Relaxed structures from a DFT study of atomic F adsorbed on bare tetragonal W2N(001), of the β-Mo2N type

They can include metastable forms and reference structures, such as a clean host or a free molecule. Learned potentials proposed many of the starting structures, and made any amorphous part.

A slab (1 F, 32 N and 64 W atoms), relaxed in r2SCAN+rVV10 with the first 48 atoms held:
97
Lattice="12.1025 0 0 0 12.1025 0 0 0 23" pbc="T T F"
W 3.026 0 5
W 9.077 0 5
W 0 3.026 5
W 6.051 3.026 5
W 3.026 6.051 5
W 9.077 6.051 5
W 0 9.077 5
W 6.051 9.077 5
N 4.538 1.513 5.143
N 10.59 1.513 5.143
N 1.513 4.538 5.143
N 7.564 4.538 5.143
N 4.538 7.564 5.143
N 10.59 7.564 5.143
N 1.513 10.59 5.143
N 7.564 10.59 5.143
W 0 0 5.286
W 6.051 0 5.286
W 3.026 3.026 5.286
W 9.077 3.026 5.286
W 0 6.051 5.286
W 6.051 6.051 5.286
W 3.026 9.077 5.286
W 9.077 9.077 5.286
W 1.513 1.513 6.96
W 7.564 1.513 6.96
W 4.538 4.538 6.96
W 10.59 4.538 6.96
W 1.513 7.564 6.96
W 7.564 7.564 6.96
W 4.538 10.59 6.96
W 10.59 10.59 6.96
N 3.026 0 7.103
N 9.077 0 7.103
N 0 3.026 7.103
N 6.051 3.026 7.103
N 3.026 6.051 7.103
N 9.077 6.051 7.103
N 0 9.077 7.103
N 6.051 9.077 7.103
W 4.538 1.513 7.246
W 10.59 1.513 7.246
W 1.513 4.538 7.246
W 7.564 4.538 7.246
W 4.538 7.564 7.246
W 10.59 7.564 7.246
W 1.513 10.59 7.246
W 7.564 10.59 7.246
N 10.584 4.534 9.047
W 0.002 0.007 9.145
N 1.508 1.517 9.08
N 7.566 1.515 9.069
W 3.018 3.024 9.142
W 9.082 3.03 9.096
N 4.536 4.537 9.075
W 12.088 6.036 9.135
W 6.059 6.052 9.145
N 1.51 7.562 9.076
N 7.567 7.56 9.08
W 3.028 9.08 9.145
W 9.077 9.068 9.142
N 4.542 10.594 9.081
N 10.588 10.588 9.075
W 6.057 0.006 9.15
W 9.081 0.004 9.337
W 6.054 3.03 9.338
W 3.027 6.055 9.338
W 0.004 9.079 9.338
W 6.047 9.073 9.344
W 3.021 12.099 9.344
W 12.085 3.046 9.366
W 9.097 6.034 9.365
W 4.521 1.52 10.978
W 10.55 1.495 10.97
W 7.547 4.498 10.97
W 1.543 4.559 10.972
W 4.546 7.559 10.981
W 10.611 7.593 10.972
W 1.509 10.597 10.981
W 7.572 10.572 10.977
W 1.512 1.51 11.085
W 7.519 1.468 11.077
W 4.55 4.543 11.079
W 1.542 7.593 11.078
W 7.562 7.563 11.085
W 4.538 10.59 11.083
W 10.594 10.603 11.079
W 10.628 4.578 11.182
N 9.072 3.019 11.253
N 0.035 6.086 11.324
N 12.101 0.007 11.362
N 3.026 3.033 11.358
N 6.059 6.049 11.362
N 3.037 9.088 11.368
N 9.085 9.077 11.357
N 6.035 12.086 11.372
F 10.584 4.532 13.086

A slab (1 F, 32 N and 64 W atoms), relaxed in r2SCAN+rVV10 with the first 48 atoms held:
97
Lattice="12.1025 0 0 0 12.1025 0 0 0 23" pbc="T T F"
W 3.026 0 5
W 9.077 0 5
W 0 3.026 5
W 6.051 3.026 5
W 3.026 6.051 5
W 9.077 6.051 5
W 0 9.077 5
W 6.051 9.077 5
N 4.538 1.513 5.143
N 10.59 1.513 5.143
N 1.513 4.538 5.143
N 7.564 4.538 5.143
N 4.538 7.564 5.143
N 10.59 7.564 5.143
N 1.513 10.59 5.143
N 7.564 10.59 5.143
W 0 0 5.286
W 6.051 0 5.286
W 3.026 3.026 5.286
W 9.077 3.026 5.286
W 0 6.051 5.286
W 6.051 6.051 5.286
W 3.026 9.077 5.286
W 9.077 9.077 5.286
W 1.513 1.513 6.96
W 7.564 1.513 6.96
W 4.538 4.538 6.96
W 10.59 4.538 6.96
W 1.513 7.564 6.96
W 7.564 7.564 6.96
W 4.538 10.59 6.96
W 10.59 10.59 6.96
N 3.026 0 7.103
N 9.077 0 7.103
N 0 3.026 7.103
N 6.051 3.026 7.103
N 3.026 6.051 7.103
N 9.077 6.051 7.103
N 0 9.077 7.103
N 6.051 9.077 7.103
W 4.538 1.513 7.246
W 10.59 1.513 7.246
W 1.513 4.538 7.246
W 7.564 4.538 7.246
W 4.538 7.564 7.246
W 10.59 7.564 7.246
W 1.513 10.59 7.246
W 7.564 10.59 7.246
N 4.535 10.585 9.044
W 0.007 0.001 9.145
N 1.517 1.508 9.08
N 7.562 1.509 9.074
W 3.025 3.018 9.143
W 9.077 3.026 9.146
N 4.539 4.537 9.075
N 10.592 4.539 9.081
W 0.004 6.055 9.15
W 6.052 6.059 9.144
N 1.516 7.565 9.07
N 7.56 7.567 9.079
W 3.033 9.084 9.104
W 9.069 9.076 9.143
N 10.589 10.589 9.075
W 6.037 12.088 9.127
W 9.078 0.001 9.339
W -0.001 3.023 9.344
W 6.053 3.025 9.338
W 9.076 6.049 9.344
W 3.029 6.053 9.338
W 0.003 9.079 9.337
W 6.035 9.097 9.365
W 3.047 12.085 9.365
W 4.563 1.541 10.973
W 10.6 1.509 10.98
W 1.519 4.523 10.979
W 7.559 4.548 10.979
W 4.503 7.546 10.97
W 10.575 7.572 10.978
W 1.494 10.554 10.97
W 7.592 10.615 10.972
W 1.511 1.512 11.085
W 7.597 1.545 11.078
W 4.543 4.544 11.08
W 10.592 4.537 11.083
W 1.472 7.522 11.077
W 7.565 7.561 11.084
W 10.6 10.591 11.079
W 4.565 10.612 11.181
N 6.08 0.029 11.31
N 3.016 9.068 11.266
N 3.032 3.024 11.359
N 9.089 3.038 11.369
N 12.087 6.036 11.372
N 6.048 6.057 11.361
N 9.075 9.084 11.358
N 0.006 12.1 11.362
F 4.539 10.581 13.087

A slab (32 N and 64 W atoms), relaxed in r2SCAN+rVV10 with the first 48 atoms held:
96
Lattice="12.1025 0 0 0 12.1025 0 0 0 23" pbc="T T F"
W 3.026 0 5
W 9.077 0 5
W 0 3.026 5
W 6.051 3.026 5
W 3.026 6.051 5
W 9.077 6.051 5
W 0 9.077 5
W 6.051 9.077 5
N 4.538 1.513 5.143
N 10.59 1.513 5.143
N 1.513 4.538 5.143
N 7.564 4.538 5.143
N 4.538 7.564 5.143
N 10.59 7.564 5.143
N 1.513 10.59 5.143
N 7.564 10.59 5.143
W 0 0 5.286
W 6.051 0 5.286
W 3.026 3.026 5.286
W 9.077 3.026 5.286
W 0 6.051 5.286
W 6.051 6.051 5.286
W 3.026 9.077 5.286
W 9.077 9.077 5.286
W 1.513 1.513 6.96
W 7.564 1.513 6.96
W 4.538 4.538 6.96
W 10.59 4.538 6.96
W 1.513 7.564 6.96
W 7.564 7.564 6.96
W 4.538 10.59 6.96
W 10.59 10.59 6.96
N 3.026 0 7.103
N 9.077 0 7.103
N 0 3.026 7.103
N 6.051 3.026 7.103
N 3.026 6.051 7.103
N 9.077 6.051 7.103
N 0 9.077 7.103
N 6.051 9.077 7.103
W 4.538 1.513 7.246
W 10.59 1.513 7.246
W 1.513 4.538 7.246
W 7.564 4.538 7.246
W 4.538 7.564 7.246
W 10.59 7.564 7.246
W 1.513 10.59 7.246
W 7.564 10.59 7.246
W 0.028 0.036 9.083
N 7.562 1.511 9.07
W 2.989 2.997 9.083
N 10.689 4.44 9.139
N 4.508 4.506 9.07
W 6.036 6.038 9.142
N 1.515 7.567 9.07
N 7.571 7.556 9.075
W 3.038 9.073 9.104
W 9.09 9.093 9.141
N 4.523 10.605 9.054
N 10.621 10.62 9.07
W 6.056 12.088 9.106
W 0.175 2.848 9.168
W 9.11 3.015 9.154
W 0.009 6.021 9.155
W 2.961 0.064 9.302
W 6.05 3.029 9.331
W 3.028 6.054 9.326
W 9.071 6.058 9.308
W 6.058 9.073 9.321
W 12.099 9.077 9.332
W 9.073 12.099 9.327
W 4.532 1.502 10.943
W 1.524 10.595 10.943
W 1.546 1.478 11.014
W 10.575 1.474 11.015
W 7.601 4.541 10.983
W 1.552 4.554 11.015
W 10.587 7.527 10.984
W 4.528 7.585 10.964
W 4.538 10.592 11.045
W 7.544 10.6 10.966
W 7.615 1.536 11.074
W 4.556 4.608 11.076
W 10.434 4.692 11.136
W 1.49 7.51 11.074
W 7.557 7.57 11.07
W 10.521 10.571 11.076
N 3.072 3.001 11.24
N 12.062 3.066 11.211
N 0.024 12.055 11.241
N 6.062 0.004 11.305
N 3.022 9.066 11.302
N 9.071 3.031 11.383
N 6.072 6.072 11.355
N 12.094 6.055 11.383
N 9.056 9.056 11.355

A slab (1 F, 32 N and 64 W atoms), relaxed in r2SCAN+rVV10 with the first 48 atoms held:
97
Lattice="12.1025 0 0 0 12.1025 0 0 0 23" pbc="T T F"
W 3.026 0 5
W 9.077 0 5
W 0 3.026 5
W 6.051 3.026 5
W 3.026 6.051 5
W 9.077 6.051 5
W 0 9.077 5
W 6.051 9.077 5
N 4.538 1.513 5.143
N 10.59 1.513 5.143
N 1.513 4.538 5.143
N 7.564 4.538 5.143
N 4.538 7.564 5.143
N 10.59 7.564 5.143
N 1.513 10.59 5.143
N 7.564 10.59 5.143
W 0 0 5.286
W 6.051 0 5.286
W 3.026 3.026 5.286
W 9.077 3.026 5.286
W 0 6.051 5.286
W 6.051 6.051 5.286
W 3.026 9.077 5.286
W 9.077 9.077 5.286
W 1.513 1.513 6.96
W 7.564 1.513 6.96
W 4.538 4.538 6.96
W 10.59 4.538 6.96
W 1.513 7.564 6.96
W 7.564 7.564 6.96
W 4.538 10.59 6.96
W 10.59 10.59 6.96
N 3.026 0 7.103
N 9.077 0 7.103
N 0 3.026 7.103
N 6.051 3.026 7.103
N 3.026 6.051 7.103
N 9.077 6.051 7.103
N 0 9.077 7.103
N 6.051 9.077 7.103
W 4.538 1.513 7.246
W 10.59 1.513 7.246
W 1.513 4.538 7.246
W 7.564 4.538 7.246
W 4.538 7.564 7.246
W 10.59 7.564 7.246
W 1.513 10.59 7.246
W 7.564 10.59 7.246
W 2.993 2.997 9.039
W 0.029 0.031 9.06
W 6.065 0.002 9.118
N 7.629 1.564 9.066
W 9.159 3.089 9.069
N 4.495 4.491 9.065
W 6.02 6.045 9.126
W 12.048 5.978 9.059
N 1.447 7.503 9.066
N 7.52 7.581 9.071
W 3.017 9.061 9.121
W 9.058 9.111 9.129
N 4.496 10.618 9.068
N 10.621 10.604 9.068
W 0.054 2.974 9.173
W 9.135 5.991 9.223
W 2.952 0.06 9.287
W 6.023 2.978 9.306
W 3.069 6.078 9.31
W 0.017 9.078 9.34
W 6.045 9.101 9.297
W 9.04 12.075 9.306
W 4.496 1.524 10.925
W 10.578 1.488 10.946
W 1.523 4.513 10.935
W 1.508 10.622 10.928
W 1.483 1.553 10.965
W 7.544 4.492 10.978
W 10.624 4.537 11.004
W 7.806 7.492 11.031
W 4.597 7.567 10.963
W 10.621 7.551 11.029
W 4.541 10.601 11.048
W 7.528 10.567 10.963
W 7.513 1.466 11.06
W 4.66 4.598 11.062
W 1.672 7.584 11.054
W 10.533 10.624 11.06
N 3.078 3.033 11.192
N 9.054 2.974 11.193
N 0.077 6.083 11.179
N 0.031 12.07 11.235
N 6.101 6.137 11.33
N 9.074 9.165 11.34
N 6.018 12.095 11.348
N 12.06 3.048 11.389
N 3.075 9.124 11.361
N 9.112 5.848 11.507
F 10.784 7.656 12.952

A slab (32 N and 64 W atoms), relaxed in r2SCAN+rVV10 with the first 48 atoms held:
96
Lattice="12.1025 0 0 0 12.1025 0 0 0 23" pbc="T T F"
W 3.026 0 5
W 9.077 0 5
W 0 3.026 5
W 6.051 3.026 5
W 3.026 6.051 5
W 9.077 6.051 5
W 0 9.077 5
W 6.051 9.077 5
N 4.538 1.513 5.143
N 10.59 1.513 5.143
N 1.513 4.538 5.143
N 7.564 4.538 5.143
N 4.538 7.564 5.143
N 10.59 7.564 5.143
N 1.513 10.59 5.143
N 7.564 10.59 5.143
W 0 0 5.286
W 6.051 0 5.286
W 3.026 3.026 5.286
W 9.077 3.026 5.286
W 0 6.051 5.286
W 6.051 6.051 5.286
W 3.026 9.077 5.286
W 9.077 9.077 5.286
W 1.513 1.513 6.96
W 7.564 1.513 6.96
W 4.538 4.538 6.96
W 10.59 4.538 6.96
W 1.513 7.564 6.96
W 7.564 7.564 6.96
W 4.538 10.59 6.96
W 10.59 10.59 6.96
N 3.026 0 7.103
N 9.077 0 7.103
N 0 3.026 7.103
N 6.051 3.026 7.103
N 3.026 6.051 7.103
N 9.077 6.051 7.103
N 0 9.077 7.103
N 6.051 9.077 7.103
W 4.538 1.513 7.246
W 10.59 1.513 7.246
W 1.513 4.538 7.246
W 7.564 4.538 7.246
W 4.538 7.564 7.246
W 10.59 7.564 7.246
W 1.513 10.59 7.246
W 7.564 10.59 7.246
W 0.021 0.032 9.053
W 6.063 0.008 9.126
N 7.613 1.546 9.068
W 2.994 3.005 9.054
W 9.128 3.043 9.078
N 4.508 4.5 9.065
W 12.084 6 9.077
W 6.017 6.061 9.135
N 1.478 7.514 9.068
N 7.541 7.586 9.069
W 3.017 9.066 9.126
W 9.066 9.111 9.134
N 4.506 10.621 9.066
N 10.627 10.619 9.066
W 0.05 2.975 9.18
W 9.146 5.981 9.165
W 2.959 0.066 9.291
W 6.024 2.983 9.317
W 3.061 6.073 9.32
W 0.043 9.104 9.316
W 6.041 9.087 9.294
W 9.055 12.066 9.32
W 4.507 1.529 10.937
W 10.614 1.527 10.943
W 1.499 4.515 10.942
W 1.496 10.621 10.937
W 1.492 1.533 10.965
W 7.654 4.59 10.959
W 10.546 4.58 11.016
W 7.764 7.362 11.037
W 10.539 7.473 10.959
W 4.572 7.59 10.965
W 4.546 10.579 11.047
W 7.537 10.556 10.965
W 7.535 1.427 11.066
W 4.623 4.57 11.064
W 1.597 7.593 11.066
W 10.557 10.501 11.065
N 3.06 3.022 11.215
N 9.037 2.981 11.224
N 0.044 6.091 11.223
N 0.002 12.068 11.215
N 6.046 6.09 11.346
N 9.037 9.079 11.344
N 12.061 3.067 11.376
N 3.046 9.114 11.357
N 6.014 12.081 11.356
N 9.197 5.932 11.845

A slab (1 F, 32 N and 64 W atoms), relaxed in rev-vdW-DF2 with the first 48 atoms held:
97
Lattice="12.1522 0 0 0 12.1522 0 0 0 23.0943" pbc="T T F"
W 3.038 0 5.02
W 9.114 0 5.02
W 0 3.038 5.02
W 6.076 3.038 5.02
W 3.038 6.076 5.02
W 9.114 6.076 5.02
W 0 9.114 5.02
W 6.076 9.114 5.02
N 4.557 1.519 5.164
N 10.633 1.519 5.164
N 1.519 4.557 5.164
N 7.595 4.557 5.164
N 4.557 7.595 5.164
N 10.633 7.595 5.164
N 1.519 10.633 5.164
N 7.595 10.633 5.164
W 0 0 5.308
W 6.076 0 5.308
W 3.038 3.038 5.308
W 9.114 3.038 5.308
W 0 6.076 5.308
W 6.076 6.076 5.308
W 3.038 9.114 5.308
W 9.114 9.114 5.308
W 1.519 1.519 6.989
W 7.595 1.519 6.989
W 4.557 4.557 6.989
W 10.633 4.557 6.989
W 1.519 7.595 6.989
W 7.595 7.595 6.989
W 4.557 10.633 6.989
W 10.633 10.633 6.989
N 3.038 0 7.132
N 9.114 0 7.132
N 0 3.038 7.132
N 6.076 3.038 7.132
N 3.038 6.076 7.132
N 9.114 6.076 7.132
N 0 9.114 7.132
N 6.076 9.114 7.132
W 4.557 1.519 7.276
W 10.633 1.519 7.276
W 1.519 4.557 7.276
W 7.595 4.557 7.276
W 4.557 7.595 7.276
W 10.633 7.595 7.276
W 1.519 10.633 7.276
W 7.595 10.633 7.276
W 0.02 0.03 9.104
N 7.65 1.563 9.106
W 3.008 3.021 9.093
W 9.187 3.092 9.117
N 4.525 4.521 9.106
W 12.102 6.007 9.112
N 1.462 7.541 9.107
N 7.566 7.611 9.111
N 10.664 10.648 9.107
N 4.521 10.66 9.107
W 6.09 0 9.158
W 0.055 2.984 9.209
W 6.049 6.073 9.169
W 3.034 9.099 9.16
W 9.101 9.141 9.171
W 2.96 0.066 9.334
W 9.171 6.012 9.267
W 6.067 9.133 9.34
W 6.066 3.011 9.354
W 3.069 6.093 9.356
W 0.013 9.112 9.377
W 9.092 12.135 9.354
W 1.497 1.545 11.032
W 4.528 1.525 10.985
W 10.625 1.496 11.025
W 1.533 4.539 11.016
W 4.611 7.599 11.027
W 7.566 10.611 11.024
W 1.518 10.659 10.991
W 7.556 1.476 11.115
W 7.576 4.508 11.052
W 10.667 4.549 11.072
W 4.639 4.597 11.119
W 7.781 7.517 11.091
W 1.646 7.611 11.108
W 10.661 7.582 11.098
W 4.555 10.64 11.098
W 10.584 10.653 11.113
N 3.089 3.033 11.247
N 0.075 6.105 11.239
N 9.092 2.989 11.253
N 0.027 12.114 11.274
N 12.124 3.055 11.396
N 6.095 6.126 11.378
N 3.078 9.147 11.394
N 9.098 9.185 11.379
N 6.047 12.142 11.383
N 9.157 5.9 11.511
F 10.803 7.672 13.035

A slab (1 F, 32 N and 64 W atoms), relaxed in vdW-DF2 with the first 48 atoms held:
97
Lattice="12.4571 0 0 0 12.4571 0 0 0 23.6739" pbc="T T F"
W 3.115 0 5.146
W 9.343 0 5.146
W 0 3.115 5.146
W 6.228 3.115 5.146
W 3.115 6.228 5.146
W 9.343 6.228 5.146
W 0 9.343 5.146
W 6.228 9.343 5.146
N 4.671 1.557 5.294
N 10.9 1.557 5.294
N 1.557 4.671 5.294
N 7.786 4.671 5.294
N 4.671 7.786 5.294
N 10.9 7.786 5.294
N 1.557 10.9 5.294
N 7.786 10.9 5.294
W 0 0 5.441
W 6.228 0 5.441
W 3.115 3.115 5.441
W 9.343 3.115 5.441
W 0 6.228 5.441
W 6.228 6.228 5.441
W 3.115 9.343 5.441
W 9.343 9.343 5.441
W 1.557 1.557 7.164
W 7.786 1.557 7.164
W 4.671 4.671 7.164
W 10.9 4.671 7.164
W 1.557 7.786 7.164
W 7.786 7.786 7.164
W 4.671 10.9 7.164
W 10.9 10.9 7.164
N 3.115 0 7.311
N 9.343 0 7.311
N 0 3.115 7.311
N 6.228 3.115 7.311
N 3.115 6.228 7.311
N 9.343 6.228 7.311
N 0 9.343 7.311
N 6.228 9.343 7.311
W 4.671 1.557 7.458
W 10.9 1.557 7.458
W 1.557 4.671 7.458
W 7.786 4.671 7.458
W 4.671 7.786 7.458
W 10.9 7.786 7.458
W 1.557 10.9 7.458
W 7.786 10.9 7.458
W 0.009 0.068 9.322
N 7.832 1.602 9.335
W 3.032 3.107 9.314
W 9.426 3.181 9.326
N 4.603 4.632 9.32
W 12.426 6.14 9.284
W 6.207 6.228 9.278
N 1.476 7.722 9.349
N 4.722 10.83 9.346
N 7.788 7.685 9.419
W 3.148 9.346 9.372
W 9.352 9.392 9.392
N 10.941 10.908 9.361
W 6.234 12.417 9.367
W 12.45 3.067 9.455
W 9.492 6.142 9.499
W 9.344 0.049 9.605
W 2.952 0.11 9.625
W 6.146 3.027 9.582
W 3.148 6.28 9.614
W 6.295 9.331 9.693
W 0.086 9.396 9.685
W 4.614 1.534 11.255
W 10.804 1.525 11.347
W 1.554 1.581 11.321
W 1.502 4.693 11.285
W 10.855 4.763 11.345
W 4.765 7.678 11.316
W 11.118 7.829 11.343
W 1.543 10.979 11.303
W 7.726 10.955 11.308
W 7.707 1.547 11.393
W 7.546 4.511 11.388
W 4.624 4.559 11.373
W 1.859 7.901 11.4
W 8.336 7.877 11.419
W 4.673 10.909 11.389
W 10.853 11.074 11.412
N 9.317 3.072 11.496
N 6.13 6.168 11.502
N 0.065 6.282 11.455
N 0.053 0.022 11.579
N 3.102 3.081 11.575
N 12.376 3.17 11.602
N 6.179 0.031 11.673
N 9.046 5.907 11.708
N 3.212 9.453 11.725
N 9.425 9.602 11.699
F 11.294 7.99 13.303

A slab (1 F, 32 N and 64 W atoms), relaxed in RPBE with the first 48 atoms held:
97
Lattice="12.2417 0 0 0 12.2417 0 0 0 23.2645" pbc="T T F"
W 3.061 0 5.057
W 9.181 0 5.057
W 0 3.061 5.057
W 6.121 3.061 5.057
W 3.061 6.121 5.057
W 9.181 6.121 5.057
W 0 9.181 5.057
W 6.121 9.181 5.057
N 4.59 1.53 5.202
N 10.712 1.53 5.202
N 1.53 4.59 5.202
N 7.651 4.59 5.202
N 4.59 7.651 5.202
N 10.712 7.651 5.202
N 1.53 10.712 5.202
N 7.651 10.712 5.202
W 0 0 5.347
W 6.121 0 5.347
W 3.061 3.061 5.347
W 9.181 3.061 5.347
W 0 6.121 5.347
W 6.121 6.121 5.347
W 3.061 9.181 5.347
W 9.181 9.181 5.347
W 1.53 1.53 7.04
W 7.651 1.53 7.04
W 4.59 4.59 7.04
W 10.712 4.59 7.04
W 1.53 7.651 7.04
W 7.651 7.651 7.04
W 4.59 10.712 7.04
W 10.712 10.712 7.04
N 3.061 0 7.185
N 9.181 0 7.185
N 0 3.061 7.185
N 6.121 3.061 7.185
N 3.061 6.121 7.185
N 9.181 6.121 7.185
N 0 9.181 7.185
N 6.121 9.181 7.185
W 4.59 1.53 7.329
W 10.712 1.53 7.329
W 1.53 4.59 7.329
W 7.651 4.59 7.329
W 4.59 7.651 7.329
W 10.712 7.651 7.329
W 1.53 10.712 7.329
W 7.651 10.712 7.329
W 0.015 0.023 9.18
W 6.13 0 9.234
N 7.702 1.57 9.174
W 3.035 3.047 9.169
W 9.248 3.103 9.195
N 4.562 4.558 9.171
W 6.09 6.126 9.244
W 12.197 6.058 9.185
N 1.474 7.6 9.174
N 7.61 7.679 9.176
W 3.056 9.169 9.234
W 9.163 9.212 9.244
N 4.548 10.741 9.175
N 10.739 10.722 9.173
W 0.055 3.01 9.28
W 9.253 6.05 9.337
W 2.979 0.067 9.403
W 6.097 3.019 9.422
W 3.098 6.141 9.425
W 6.109 9.201 9.409
W 9.148 12.215 9.421
W 0.011 9.177 9.454
W 4.553 1.539 11.062
W 10.711 1.519 11.089
W 1.496 1.565 11.1
W 7.643 4.548 11.115
W 1.537 4.566 11.081
W 10.739 4.577 11.14
W 4.649 7.652 11.1
W 1.525 10.747 11.062
W 7.62 10.688 11.099
W 7.601 1.474 11.189
W 4.681 4.631 11.191
W 7.868 7.55 11.154
W 10.747 7.637 11.182
W 1.677 7.674 11.182
W 4.587 10.716 11.173
W 10.653 10.733 11.185
N 0.079 6.149 11.326
N 9.147 2.997 11.353
N 3.11 3.054 11.35
N 0.024 12.202 11.378
N 12.206 3.082 11.516
N 6.138 6.173 11.481
N 3.104 9.22 11.5
N 9.159 9.257 11.474
N 6.083 12.227 11.491
N 9.222 5.923 11.633
F 10.908 7.747 13.136

A slab (32 N and 64 W atoms), relaxed in rev-vdW-DF2 with the first 48 atoms held:
96
Lattice="12.1522 0 0 0 12.1522 0 0 0 23.0943" pbc="T T F"
W 3.038 0 5.02
W 9.114 0 5.02
W 0 3.038 5.02
W 6.076 3.038 5.02
W 3.038 6.076 5.02
W 9.114 6.076 5.02
W 0 9.114 5.02
W 6.076 9.114 5.02
N 4.557 1.519 5.164
N 10.633 1.519 5.164
N 1.519 4.557 5.164
N 7.595 4.557 5.164
N 4.557 7.595 5.164
N 10.633 7.595 5.164
N 1.519 10.633 5.164
N 7.595 10.633 5.164
W 0 0 5.308
W 6.076 0 5.308
W 3.038 3.038 5.308
W 9.114 3.038 5.308
W 0 6.076 5.308
W 6.076 6.076 5.308
W 3.038 9.114 5.308
W 9.114 9.114 5.308
W 1.519 1.519 6.989
W 7.595 1.519 6.989
W 4.557 4.557 6.989
W 10.633 4.557 6.989
W 1.519 7.595 6.989
W 7.595 7.595 6.989
W 4.557 10.633 6.989
W 10.633 10.633 6.989
N 3.038 0 7.132
N 9.114 0 7.132
N 0 3.038 7.132
N 6.076 3.038 7.132
N 3.038 6.076 7.132
N 9.114 6.076 7.132
N 0 9.114 7.132
N 6.076 9.114 7.132
W 4.557 1.519 7.276
W 10.633 1.519 7.276
W 1.519 4.557 7.276
W 7.595 4.557 7.276
W 4.557 7.595 7.276
W 10.633 7.595 7.276
W 1.519 10.633 7.276
W 7.595 10.633 7.276
W 0.012 0.033 9.102
N 7.635 1.547 9.108
W 3.005 3.026 9.103
W 9.161 3.05 9.124
N 4.531 4.523 9.106
W 12.14 6.029 9.123
N 1.49 7.554 9.108
N 7.574 7.615 9.111
N 4.526 10.663 9.104
N 10.665 10.658 9.107
W 6.083 0.005 9.163
W 0.051 2.986 9.216
W 9.184 6.005 9.209
W 6.048 6.083 9.175
W 3.032 9.107 9.164
W 9.106 9.142 9.174
W 2.966 0.072 9.34
W 6.068 9.122 9.339
W 6.054 3.002 9.358
W 3.061 6.084 9.365
W 0.036 9.136 9.358
W 9.106 12.129 9.365
W 1.505 1.532 11.034
W 4.534 1.529 10.999
W 10.648 1.521 11.027
W 1.516 4.543 11.027
W 7.685 4.61 11.029
W 10.581 7.504 11.029
W 4.585 7.616 11.025
W 7.573 10.604 11.025
W 1.508 10.656 11
W 7.579 1.447 11.12
W 4.625 4.579 11.119
W 10.586 4.602 11.079
W 7.787 7.4 11.095
W 1.59 7.611 11.12
W 4.566 10.622 11.097
W 10.61 10.562 11.12
N 3.074 3.029 11.264
N 9.078 2.997 11.276
N 0.04 6.112 11.275
N 0.007 12.115 11.264
N 12.114 3.076 11.37
N 6.063 6.107 11.382
N 3.055 9.142 11.389
N 9.083 9.123 11.38
N 6.048 12.134 11.388
N 9.222 5.969 11.887

A slab (32 N and 64 W atoms), relaxed in vdW-DF2 with the first 48 atoms held:
96
Lattice="12.4571 0 0 0 12.4571 0 0 0 23.6739" pbc="T T F"
W 3.115 0 5.146
W 9.343 0 5.146
W 0 3.115 5.146
W 6.228 3.115 5.146
W 3.115 6.228 5.146
W 9.343 6.228 5.146
W 0 9.343 5.146
W 6.228 9.343 5.146
N 4.671 1.557 5.294
N 10.9 1.557 5.294
N 1.557 4.671 5.294
N 7.786 4.671 5.294
N 4.671 7.786 5.294
N 10.9 7.786 5.294
N 1.557 10.9 5.294
N 7.786 10.9 5.294
W 0 0 5.441
W 6.228 0 5.441
W 3.115 3.115 5.441
W 9.343 3.115 5.441
W 0 6.228 5.441
W 6.228 6.228 5.441
W 3.115 9.343 5.441
W 9.343 9.343 5.441
W 1.557 1.557 7.164
W 7.786 1.557 7.164
W 4.671 4.671 7.164
W 10.9 4.671 7.164
W 1.557 7.786 7.164
W 7.786 7.786 7.164
W 4.671 10.9 7.164
W 10.9 10.9 7.164
N 3.115 0 7.311
N 9.343 0 7.311
N 0 3.115 7.311
N 6.228 3.115 7.311
N 3.115 6.228 7.311
N 9.343 6.228 7.311
N 0 9.343 7.311
N 6.228 9.343 7.311
W 4.671 1.557 7.458
W 10.9 1.557 7.458
W 1.557 4.671 7.458
W 7.786 4.671 7.458
W 4.671 7.786 7.458
W 10.9 7.786 7.458
W 1.557 10.9 7.458
W 7.786 10.9 7.458
W 0.017 0.054 9.312
N 7.838 1.597 9.347
W 3.06 3.097 9.313
W 9.413 3.125 9.332
N 4.635 4.622 9.343
W 12.446 6.158 9.331
N 1.516 7.732 9.347
N 4.641 10.93 9.345
N 10.947 10.935 9.343
W 6.222 0.01 9.386
W 9.454 6.117 9.428
W 6.194 6.249 9.396
N 7.735 7.836 9.351
W 3.104 9.35 9.387
W 9.321 9.376 9.395
W 0.059 3.054 9.453
W 3.018 0.096 9.628
W 6.186 3.051 9.637
W 3.14 6.232 9.644
W 0.063 9.385 9.637
W 6.213 9.358 9.618
W 9.34 12.431 9.644
W 10.877 1.515 11.326
W 1.555 1.558 11.308
W 4.63 1.6 11.301
W 1.599 4.695 11.326
W 7.896 4.709 11.305
W 10.849 4.721 11.346
W 10.864 7.675 11.305
W 4.713 7.815 11.314
W 1.514 10.942 11.301
W 7.756 10.858 11.313
W 7.748 1.424 11.411
W 4.78 4.708 11.406
W 8.039 7.53 11.367
W 1.689 7.824 11.411
W 10.862 10.788 11.407
W 4.694 10.875 11.391
N 3.144 3.12 11.539
N 9.301 3.064 11.524
N 0.05 6.269 11.523
N 12.45 12.427 11.539
N 12.397 3.174 11.589
N 6.222 6.277 11.663
N 9.294 9.346 11.661
N 3.139 9.397 11.692
N 6.174 12.431 11.691
N 9.468 6.104 12.223
